Relaxed surfaces of Pt4B3 (C2/c)

Miller indices refer to the conventional cell with roughly a = 9.6 Å, b = 5.5 Å, c = 6.8 Å, beta = 90.4°. A slab's termination, or an adsorbate's site, needn't be the most stable one. Unless it was free, the lattice is the bulk crystal's, which may come from another functional.

A (10-1) slab with C added as an adsorbate (36 B, 1 C and 48 Pt atoms), relaxed in HSE06+D4 with the first 54 atoms held:
85
Lattice="10.8854 0 0 0 11.6721 0 0 0 22.5453" pbc="T T F"
B 7.391 0.922 6.837
B 4.888 3.672 6.821
B 0.72 6.756 6.804
B 3.262 9.517 6.787
B 10.347 3.277 6.893
B 8.645 9.076 6.884
Pt 3.142 4.557 7.128
Pt 1.529 8.531 7.092
Pt 10.389 10.182 7.127
Pt 9.328 1.52 7.23
Pt 4.035 1.747 7.2
Pt 6.623 2.702 7.157
Pt 8.617 4.41 7.18
Pt 9.672 7.341 7.245
Pt 4.12 7.607 7.223
Pt 4.986 10.429 7.186
Pt 1.17 2.217 7.313
Pt 5.897 5.46 7.301
Pt 6.937 8.043 7.349
Pt 2.239 11.292 7.276
Pt 7.582 10.755 7.435
Pt 0.548 4.933 7.453
B 0.248 0.388 7.602
B 2.391 6.478 7.658
B 5.758 0.666 7.785
B 7.866 6.25 7.829
B 2.893 2.97 8.501
B 5.246 8.828 8.538
B 8.399 2.952 8.673
B 10.617 8.776 8.671
B 5.782 5.296 9.371
B 2.466 11.168 9.35
B 0.252 5.398 9.531
B 7.829 11.187 9.522
Pt 0.546 0.424 9.894
Pt 5.934 0.556 9.948
Pt 2.186 6.366 9.896
Pt 1.398 9.335 9.929
Pt 3.225 1.38 10.022
Pt 1.333 3.54 9.955
Pt 6.792 3.5 10.016
Pt 4.093 4.153 10.03
Pt 7.66 6.273 10.023
Pt 6.807 9.362 10.014
Pt 4.079 9.963 10.031
Pt 8.699 1.287 10.15
Pt 9.552 4.113 10.09
Pt 4.952 7.097 10.098
Pt 9.487 9.99 10.117
Pt 10.34 7.228 10.151
B 10.633 2.254 10.514
B 3.057 8.138 10.523
B 5.103 2.357 10.675
B 8.42 8.156 10.695
B 2.498 4.745 11.324
B 0.292 10.566 11.354
B 8.002 4.727 11.462
B 5.578 10.449 11.472
B 2.975 1.461 12.138
B 5.136 6.994 12.181
B 8.404 0.977 12.267
B 10.734 7.337 12.395
Pt 10.637 2.76 12.502
Pt 9.849 5.472 12.567
Pt 3.373 8.674 12.562
Pt 3.93 11.393 12.619
Pt 5.056 2.249 12.726
Pt 1.662 6.253 12.742
Pt 8.728 8.006 12.733
Pt 1.129 0.363 12.791
Pt 2.419 3.31 12.815
Pt 4.346 5.047 12.812
Pt 6.908 6.044 12.788
Pt 5.983 8.823 12.804
Pt 9.365 10.747 12.829
Pt 6.687 11.582 12.764
B 0.703 4.485 12.945
Pt 0.559 9.184 12.899
B 2.258 10.335 13.054
Pt 7.924 3.592 13.202
B 6.034 4.07 13.199
B 3.575 6.831 13.175
B 7.7 9.737 13.211
C 8.905 1.899 13.411
B 9.984 0.904 13.451

A (10-1) slab with C added as an adsorbate (36 B, 1 C and 48 Pt atoms), relaxed in HSE06+D4 with the first 54 atoms held:
85
Lattice="10.8854 0 0 0 11.6721 0 0 0 22.5453" pbc="T T F"
B 7.391 0.922 6.837
B 4.888 3.672 6.821
B 0.72 6.756 6.804
B 3.262 9.517 6.787
B 10.347 3.277 6.893
B 8.645 9.076 6.884
Pt 3.142 4.557 7.128
Pt 1.529 8.531 7.092
Pt 10.389 10.182 7.127
Pt 9.328 1.52 7.23
Pt 4.035 1.747 7.2
Pt 6.623 2.702 7.157
Pt 8.617 4.41 7.18
Pt 9.672 7.341 7.245
Pt 4.12 7.607 7.223
Pt 4.986 10.429 7.186
Pt 1.17 2.217 7.313
Pt 5.897 5.46 7.301
Pt 6.937 8.043 7.349
Pt 2.239 11.292 7.276
Pt 7.582 10.755 7.435
Pt 0.548 4.933 7.453
B 0.248 0.388 7.602
B 2.391 6.478 7.658
B 5.758 0.666 7.785
B 7.866 6.25 7.829
B 2.893 2.97 8.501
B 5.246 8.828 8.538
B 8.399 2.952 8.673
B 10.617 8.776 8.671
B 5.782 5.296 9.371
B 2.466 11.168 9.35
B 0.252 5.398 9.531
B 7.829 11.187 9.522
Pt 0.546 0.424 9.894
Pt 5.934 0.556 9.948
Pt 2.186 6.366 9.896
Pt 1.398 9.335 9.929
Pt 3.225 1.38 10.022
Pt 1.333 3.54 9.955
Pt 6.792 3.5 10.016
Pt 4.093 4.153 10.03
Pt 7.66 6.273 10.023
Pt 6.807 9.362 10.014
Pt 4.079 9.963 10.031
Pt 8.699 1.287 10.15
Pt 9.552 4.113 10.09
Pt 4.952 7.097 10.098
Pt 9.487 9.99 10.117
Pt 10.34 7.228 10.151
B 10.633 2.254 10.514
B 3.057 8.138 10.523
B 5.103 2.357 10.675
B 8.42 8.156 10.695
B 7.964 4.639 11.347
B 2.501 4.787 11.296
B 0.266 10.579 11.375
B 5.551 10.485 11.481
B 8.214 0.882 12.085
B 2.909 1.499 12.152
B 5.131 7.046 12.215
B 10.704 7.301 12.427
Pt 10.667 2.815 12.523
Pt 3.371 8.628 12.565
Pt 3.88 11.425 12.571
Pt 5.111 2.282 12.72
Pt 8.782 8.09 12.741
Pt 1.088 0.365 12.752
Pt 2.483 3.402 12.794
Pt 4.582 4.973 12.828
Pt 9.819 5.421 12.81
Pt 1.628 6.233 12.762
Pt 6.012 8.912 12.805
C 7.897 4.467 12.853
Pt 6.916 6.305 12.882
Pt 0.547 9.178 12.884
Pt 9.375 10.893 12.866
Pt 6.631 11.589 12.879
B 6.427 3.972 13.023
B 3.582 6.703 13.045
B 2.24 10.328 13.005
B 9.847 1.124 13.247
B 0.738 4.495 13.169
Pt 8.14 2.426 13.323
B 7.733 9.795 13.251

A (10-1) slab with O added as an adsorbate (36 B, 1 O and 48 Pt atoms), relaxed in HSE06+D4 with the first 54 atoms held:
85
Lattice="10.8854 0 0 0 11.6721 0 0 0 22.5453" pbc="T T F"
B 7.391 0.922 6.837
B 4.888 3.672 6.821
B 0.72 6.756 6.804
B 3.262 9.517 6.787
B 10.347 3.277 6.893
B 8.645 9.076 6.884
Pt 3.142 4.557 7.128
Pt 1.529 8.531 7.092
Pt 10.389 10.182 7.127
Pt 9.328 1.52 7.23
Pt 4.035 1.747 7.2
Pt 6.623 2.702 7.157
Pt 8.617 4.41 7.18
Pt 9.672 7.341 7.245
Pt 4.12 7.607 7.223
Pt 4.986 10.429 7.186
Pt 1.17 2.217 7.313
Pt 5.897 5.46 7.301
Pt 6.937 8.043 7.349
Pt 2.239 11.292 7.276
Pt 7.582 10.755 7.435
Pt 0.548 4.933 7.453
B 0.248 0.388 7.602
B 2.391 6.478 7.658
B 5.758 0.666 7.785
B 7.866 6.25 7.829
B 2.893 2.97 8.501
B 5.246 8.828 8.538
B 8.399 2.952 8.673
B 10.617 8.776 8.671
B 5.782 5.296 9.371
B 2.466 11.168 9.35
B 0.252 5.398 9.531
B 7.829 11.187 9.522
Pt 0.546 0.424 9.894
Pt 5.934 0.556 9.948
Pt 2.186 6.366 9.896
Pt 1.398 9.335 9.929
Pt 3.225 1.38 10.022
Pt 1.333 3.54 9.955
Pt 6.792 3.5 10.016
Pt 4.093 4.153 10.03
Pt 7.66 6.273 10.023
Pt 6.807 9.362 10.014
Pt 4.079 9.963 10.031
Pt 8.699 1.287 10.15
Pt 9.552 4.113 10.09
Pt 4.952 7.097 10.098
Pt 9.487 9.99 10.117
Pt 10.34 7.228 10.151
B 10.633 2.254 10.514
B 3.057 8.138 10.523
B 5.103 2.357 10.675
B 8.42 8.156 10.695
B 2.479 4.681 11.345
B 0.243 10.611 11.366
B 7.956 4.736 11.475
B 5.639 10.491 11.473
B 3.089 1.458 12.176
B 5.105 7.081 12.232
B 8.337 1.366 12.303
B 10.673 7.276 12.431
Pt 10.417 2.405 12.611
Pt 9.731 5.399 12.608
Pt 3.409 8.603 12.59
Pt 4.005 11.334 12.624
Pt 6.763 0.065 12.748
Pt 1.32 0.328 12.743
Pt 5.046 2.241 12.712
Pt 1.527 6.081 12.745
Pt 8.715 8.093 12.732
Pt 9.457 11.257 12.714
Pt 2.264 3.234 12.839
Pt 4.243 4.984 12.802
Pt 6.828 6.019 12.78
Pt 6.062 8.943 12.817
Pt 0.513 9.2 12.839
Pt 7.836 3.268 12.913
B 0.448 4.22 12.927
B 7.863 9.951 13.016
B 2.305 10.265 13.04
B 6.021 4.076 13.06
B 3.449 6.74 13.111
B 10.582 0.69 14.193
O 10.532 0.994 15.378

A (10-1) slab with H added as an adsorbate (36 B, 1 H and 48 Pt atoms), relaxed in r2SCAN with the first 54 atoms held:
85
Lattice="10.8854 0 0 0 11.6721 0 0 0 22.5453" pbc="T T F"
B 7.391 0.922 6.837
B 4.888 3.672 6.821
B 0.72 6.756 6.804
B 3.262 9.517 6.787
B 10.347 3.277 6.893
B 8.645 9.076 6.884
Pt 3.142 4.557 7.128
Pt 1.529 8.531 7.092
Pt 10.389 10.182 7.127
Pt 9.328 1.52 7.23
Pt 4.035 1.747 7.2
Pt 6.623 2.702 7.157
Pt 8.617 4.41 7.18
Pt 9.672 7.341 7.245
Pt 4.12 7.607 7.223
Pt 4.986 10.429 7.186
Pt 1.17 2.217 7.313
Pt 5.897 5.46 7.301
Pt 6.937 8.043 7.349
Pt 2.239 11.292 7.276
Pt 7.582 10.755 7.435
Pt 0.548 4.933 7.453
B 0.248 0.388 7.602
B 2.391 6.478 7.658
B 5.758 0.666 7.785
B 7.866 6.25 7.829
B 2.893 2.97 8.501
B 5.246 8.828 8.538
B 8.399 2.952 8.673
B 10.617 8.776 8.671
B 5.782 5.296 9.371
B 2.466 11.168 9.35
B 0.252 5.398 9.531
B 7.829 11.187 9.522
Pt 0.546 0.424 9.894
Pt 5.934 0.556 9.948
Pt 2.186 6.366 9.896
Pt 1.398 9.335 9.929
Pt 3.225 1.38 10.022
Pt 1.333 3.54 9.955
Pt 6.792 3.5 10.016
Pt 4.093 4.153 10.03
Pt 7.66 6.273 10.023
Pt 6.807 9.362 10.014
Pt 4.079 9.963 10.031
Pt 8.699 1.287 10.15
Pt 9.552 4.113 10.09
Pt 4.952 7.097 10.098
Pt 9.487 9.99 10.117
Pt 10.34 7.228 10.151
B 10.633 2.254 10.514
B 3.057 8.138 10.523
B 5.103 2.357 10.675
B 8.42 8.156 10.695
B 2.476 4.668 11.385
B 0.233 10.585 11.384
B 7.978 4.736 11.515
B 5.623 10.455 11.529
B 3.104 1.428 12.215
B 8.293 1.319 12.319
B 5.097 7.029 12.267
B 10.668 7.248 12.484
Pt 3.39 8.584 12.637
Pt 10.386 2.478 12.679
Pt 9.722 5.375 12.732
Pt 3.996 11.302 12.73
Pt 6.747 0.012 12.841
Pt 1.301 0.315 12.786
Pt 5.056 2.213 12.756
Pt 1.528 6.06 12.822
Pt 8.703 8.062 12.765
Pt 9.44 11.21 12.795
Pt 2.268 3.211 12.901
Pt 7.811 3.233 12.947
Pt 4.242 4.962 12.88
Pt 6.837 5.979 12.851
Pt 6.047 8.896 12.876
Pt 0.499 9.188 12.897
B 0.474 4.237 13.12
B 6.004 4.042 13.214
B 3.452 6.73 13.205
B 7.846 9.898 13.163
B 2.286 10.236 13.17
B 10.545 0.863 14.007
H 10.471 0.972 15.19

A (10-1) slab with CO added as an adsorbate (36 B, 1 C, 1 O and 48 Pt atoms), relaxed in r2SCAN with the first 54 atoms held:
86
Lattice="10.8854 0 0 0 11.6721 0 0 0 22.5453" pbc="T T F"
B 7.391 0.922 6.837
B 4.888 3.672 6.821
B 0.72 6.756 6.804
B 3.262 9.517 6.787
B 10.347 3.277 6.893
B 8.645 9.076 6.884
Pt 3.142 4.557 7.128
Pt 1.529 8.531 7.092
Pt 10.389 10.182 7.127
Pt 9.328 1.52 7.23
Pt 4.035 1.747 7.2
Pt 6.623 2.702 7.157
Pt 8.617 4.41 7.18
Pt 9.672 7.341 7.245
Pt 4.12 7.607 7.223
Pt 4.986 10.429 7.186
Pt 1.17 2.217 7.313
Pt 5.897 5.46 7.301
Pt 6.937 8.043 7.349
Pt 2.239 11.292 7.276
Pt 7.582 10.755 7.435
Pt 0.548 4.933 7.453
B 0.248 0.388 7.602
B 2.391 6.478 7.658
B 5.758 0.666 7.785
B 7.866 6.25 7.829
B 2.893 2.97 8.501
B 5.246 8.828 8.538
B 8.399 2.952 8.673
B 10.617 8.776 8.671
B 5.782 5.296 9.371
B 2.466 11.168 9.35
B 0.252 5.398 9.531
B 7.829 11.187 9.522
Pt 0.546 0.424 9.894
Pt 5.934 0.556 9.948
Pt 2.186 6.366 9.896
Pt 1.398 9.335 9.929
Pt 3.225 1.38 10.022
Pt 1.333 3.54 9.955
Pt 6.792 3.5 10.016
Pt 4.093 4.153 10.03
Pt 7.66 6.273 10.023
Pt 6.807 9.362 10.014
Pt 4.079 9.963 10.031
Pt 8.699 1.287 10.15
Pt 9.552 4.113 10.09
Pt 4.952 7.097 10.098
Pt 9.487 9.99 10.117
Pt 10.34 7.228 10.151
B 10.633 2.254 10.514
B 3.057 8.138 10.523
B 5.103 2.357 10.675
B 8.42 8.156 10.695
B 2.515 4.776 11.409
B 0.263 10.532 11.368
B 5.599 10.61 11.41
B 8.047 4.57 11.561
B 5.484 6.945 12.097
B 2.937 1.355 12.244
B 8.494 1.121 12.4
B 10.58 7.213 12.423
Pt 10.231 2.691 12.624
Pt 4.9 2.151 12.737
Pt 3.036 8.233 12.694
Pt 3.888 11.189 12.674
Pt 6.716 0.021 12.83
Pt 1.2 0.217 12.807
Pt 2.265 3.281 12.826
Pt 9.668 5.407 12.812
Pt 1.469 6.063 12.804
Pt 8.573 7.993 12.777
Pt 5.791 8.929 12.782
Pt 7.563 2.986 12.881
Pt 4.228 5.314 12.858
Pt 6.948 5.733 12.909
Pt 0.441 9.08 12.899
Pt 9.306 10.744 12.949
B 5.755 3.961 13.147
B 2.253 10.063 13.096
B 10.157 0.841 13.221
B 0.489 4.306 13.195
B 7.559 9.778 13.24
B 4.64 7.268 13.683
C 4.841 7.376 15.143
O 4.965 7.482 16.276

A (10-1) slab (36 B and 48 Pt atoms), relaxed in r2SCAN with the first 54 atoms held:
84
Lattice="10.8854 0 0 0 11.6721 0 0 0 22.5453" pbc="T T F"
B 7.391 0.922 6.837
B 4.888 3.672 6.821
B 0.72 6.756 6.804
B 3.262 9.517 6.787
B 10.347 3.277 6.893
B 8.645 9.076 6.884
Pt 3.142 4.557 7.128
Pt 1.529 8.531 7.092
Pt 10.389 10.182 7.127
Pt 9.328 1.52 7.23
Pt 4.035 1.747 7.2
Pt 6.623 2.702 7.157
Pt 8.617 4.41 7.18
Pt 9.672 7.341 7.245
Pt 4.12 7.607 7.223
Pt 4.986 10.429 7.186
Pt 1.17 2.217 7.313
Pt 5.897 5.46 7.301
Pt 6.937 8.043 7.349
Pt 2.239 11.292 7.276
Pt 7.582 10.755 7.435
Pt 0.548 4.933 7.453
B 0.248 0.388 7.602
B 2.391 6.478 7.658
B 5.758 0.666 7.785
B 7.866 6.25 7.829
B 2.893 2.97 8.501
B 5.246 8.828 8.538
B 8.399 2.952 8.673
B 10.617 8.776 8.671
B 5.782 5.296 9.371
B 2.466 11.168 9.35
B 0.252 5.398 9.531
B 7.829 11.187 9.522
Pt 0.546 0.424 9.894
Pt 5.934 0.556 9.948
Pt 2.186 6.366 9.896
Pt 1.398 9.335 9.929
Pt 3.225 1.38 10.022
Pt 1.333 3.54 9.955
Pt 6.792 3.5 10.016
Pt 4.093 4.153 10.03
Pt 7.66 6.273 10.023
Pt 6.807 9.362 10.014
Pt 4.079 9.963 10.031
Pt 8.699 1.287 10.15
Pt 9.552 4.113 10.09
Pt 4.952 7.097 10.098
Pt 9.487 9.99 10.117
Pt 10.34 7.228 10.151
B 10.633 2.254 10.514
B 3.057 8.138 10.523
B 5.103 2.357 10.675
B 8.42 8.156 10.695
B 2.518 4.775 11.405
B 0.27 10.529 11.367
B 5.588 10.596 11.411
B 8.075 4.518 11.585
B 5.692 6.926 12.004
B 2.926 1.367 12.247
B 8.464 1.092 12.385
B 10.57 7.229 12.417
Pt 10.231 2.695 12.626
Pt 4.894 2.139 12.741
Pt 2.991 8.264 12.698
Pt 3.858 11.187 12.663
Pt 1.17 0.243 12.808
Pt 2.286 3.299 12.841
Pt 9.69 5.412 12.809
Pt 1.475 6.076 12.784
Pt 8.555 7.994 12.787
Pt 5.753 8.886 12.841
Pt 6.679 11.661 12.835
Pt 7.558 2.944 12.893
Pt 4.255 5.356 12.88
Pt 6.995 5.682 12.935
Pt 0.405 9.1 12.931
Pt 9.269 10.752 12.941
B 2.208 10.108 13.125
B 10.123 0.849 13.235
B 5.748 3.946 13.157
B 0.504 4.306 13.188
B 7.536 9.768 13.268
B 4.595 7.274 13.443

A (10-1) slab with H added as an adsorbate (36 B, 1 H and 48 Pt atoms), relaxed in HSE06+D4 with the first 54 atoms held:
85
Lattice="10.8854 0 0 0 11.6721 0 0 0 22.5453" pbc="T T F"
B 7.391 0.922 6.837
B 4.888 3.672 6.821
B 0.72 6.756 6.804
B 3.262 9.517 6.787
B 10.347 3.277 6.893
B 8.645 9.076 6.884
Pt 3.142 4.557 7.128
Pt 1.529 8.531 7.092
Pt 10.389 10.182 7.127
Pt 9.328 1.52 7.23
Pt 4.035 1.747 7.2
Pt 6.623 2.702 7.157
Pt 8.617 4.41 7.18
Pt 9.672 7.341 7.245
Pt 4.12 7.607 7.223
Pt 4.986 10.429 7.186
Pt 1.17 2.217 7.313
Pt 5.897 5.46 7.301
Pt 6.937 8.043 7.349
Pt 2.239 11.292 7.276
Pt 7.582 10.755 7.435
Pt 0.548 4.933 7.453
B 0.248 0.388 7.602
B 2.391 6.478 7.658
B 5.758 0.666 7.785
B 7.866 6.25 7.829
B 2.893 2.97 8.501
B 5.246 8.828 8.538
B 8.399 2.952 8.673
B 10.617 8.776 8.671
B 5.782 5.296 9.371
B 2.466 11.168 9.35
B 0.252 5.398 9.531
B 7.829 11.187 9.522
Pt 0.546 0.424 9.894
Pt 5.934 0.556 9.948
Pt 2.186 6.366 9.896
Pt 1.398 9.335 9.929
Pt 3.225 1.38 10.022
Pt 1.333 3.54 9.955
Pt 6.792 3.5 10.016
Pt 4.093 4.153 10.03
Pt 7.66 6.273 10.023
Pt 6.807 9.362 10.014
Pt 4.079 9.963 10.031
Pt 8.699 1.287 10.15
Pt 9.552 4.113 10.09
Pt 4.952 7.097 10.098
Pt 9.487 9.99 10.117
Pt 10.34 7.228 10.151
B 10.633 2.254 10.514
B 3.057 8.138 10.523
B 5.103 2.357 10.675
B 8.42 8.156 10.695
B 2.48 4.711 11.335
B 0.237 10.61 11.349
B 7.968 4.758 11.48
B 5.625 10.504 11.471
B 3.096 1.499 12.178
B 5.103 7.099 12.229
B 8.295 1.388 12.289
B 10.671 7.309 12.418
Pt 10.379 2.537 12.612
Pt 9.726 5.439 12.643
Pt 3.398 8.641 12.587
Pt 3.994 11.365 12.62
Pt 1.303 0.389 12.718
Pt 5.041 2.274 12.722
Pt 8.717 8.129 12.73
Pt 9.449 11.279 12.692
Pt 6.753 0.081 12.761
Pt 2.26 3.277 12.837
Pt 4.238 5.023 12.796
Pt 6.833 6.039 12.787
Pt 1.531 6.133 12.753
Pt 6.055 8.961 12.814
Pt 0.507 9.233 12.847
Pt 7.809 3.282 12.911
B 0.473 4.307 13.004
B 7.849 9.975 13.04
B 2.289 10.311 13.029
B 6.006 4.113 13.081
B 3.456 6.783 13.127
B 10.535 0.923 13.93
H 10.473 1.01 15.117

A (10-1) slab with CO added as an adsorbate (36 B, 1 C, 1 O and 48 Pt atoms), relaxed in HSE06+D4 with the first 54 atoms held:
86
Lattice="10.8854 0 0 0 11.6721 0 0 0 22.5453" pbc="T T F"
B 7.391 0.922 6.837
B 4.888 3.672 6.821
B 0.72 6.756 6.804
B 3.262 9.517 6.787
B 10.347 3.277 6.893
B 8.645 9.076 6.884
Pt 3.142 4.557 7.128
Pt 1.529 8.531 7.092
Pt 10.389 10.182 7.127
Pt 9.328 1.52 7.23
Pt 4.035 1.747 7.2
Pt 6.623 2.702 7.157
Pt 8.617 4.41 7.18
Pt 9.672 7.341 7.245
Pt 4.12 7.607 7.223
Pt 4.986 10.429 7.186
Pt 1.17 2.217 7.313
Pt 5.897 5.46 7.301
Pt 6.937 8.043 7.349
Pt 2.239 11.292 7.276
Pt 7.582 10.755 7.435
Pt 0.548 4.933 7.453
B 0.248 0.388 7.602
B 2.391 6.478 7.658
B 5.758 0.666 7.785
B 7.866 6.25 7.829
B 2.893 2.97 8.501
B 5.246 8.828 8.538
B 8.399 2.952 8.673
B 10.617 8.776 8.671
B 5.782 5.296 9.371
B 2.466 11.168 9.35
B 0.252 5.398 9.531
B 7.829 11.187 9.522
Pt 0.546 0.424 9.894
Pt 5.934 0.556 9.948
Pt 2.186 6.366 9.896
Pt 1.398 9.335 9.929
Pt 3.225 1.38 10.022
Pt 1.333 3.54 9.955
Pt 6.792 3.5 10.016
Pt 4.093 4.153 10.03
Pt 7.66 6.273 10.023
Pt 6.807 9.362 10.014
Pt 4.079 9.963 10.031
Pt 8.699 1.287 10.15
Pt 9.552 4.113 10.09
Pt 4.952 7.097 10.098
Pt 9.487 9.99 10.117
Pt 10.34 7.228 10.151
B 10.633 2.254 10.514
B 3.057 8.138 10.523
B 5.103 2.357 10.675
B 8.42 8.156 10.695
B 0.245 10.563 11.339
B 2.5 4.799 11.374
B 5.602 10.637 11.369
B 8.041 4.597 11.518
B 5.514 6.991 12.059
B 2.909 1.396 12.19
B 8.469 1.166 12.345
B 10.579 7.275 12.39
Pt 10.208 2.74 12.58
Pt 3.032 8.286 12.632
Pt 3.864 11.235 12.581
Pt 4.873 2.194 12.699
Pt 4.223 5.368 12.74
Pt 9.665 5.468 12.699
Pt 1.463 6.116 12.742
Pt 8.569 8.038 12.747
Pt 5.782 8.963 12.711
Pt 6.707 0.065 12.774
Pt 1.177 0.273 12.756
Pt 7.537 3.021 12.817
Pt 2.248 3.306 12.768
Pt 0.433 9.129 12.849
Pt 6.946 5.769 12.856
Pt 9.294 10.796 12.876
B 5.735 4.011 13.021
B 2.238 10.119 12.989
B 0.478 4.367 13.057
B 7.544 9.832 13.131
B 10.134 0.887 13.151
B 4.629 7.304 13.602
C 4.8 7.387 15.072
O 4.896 7.477 16.199
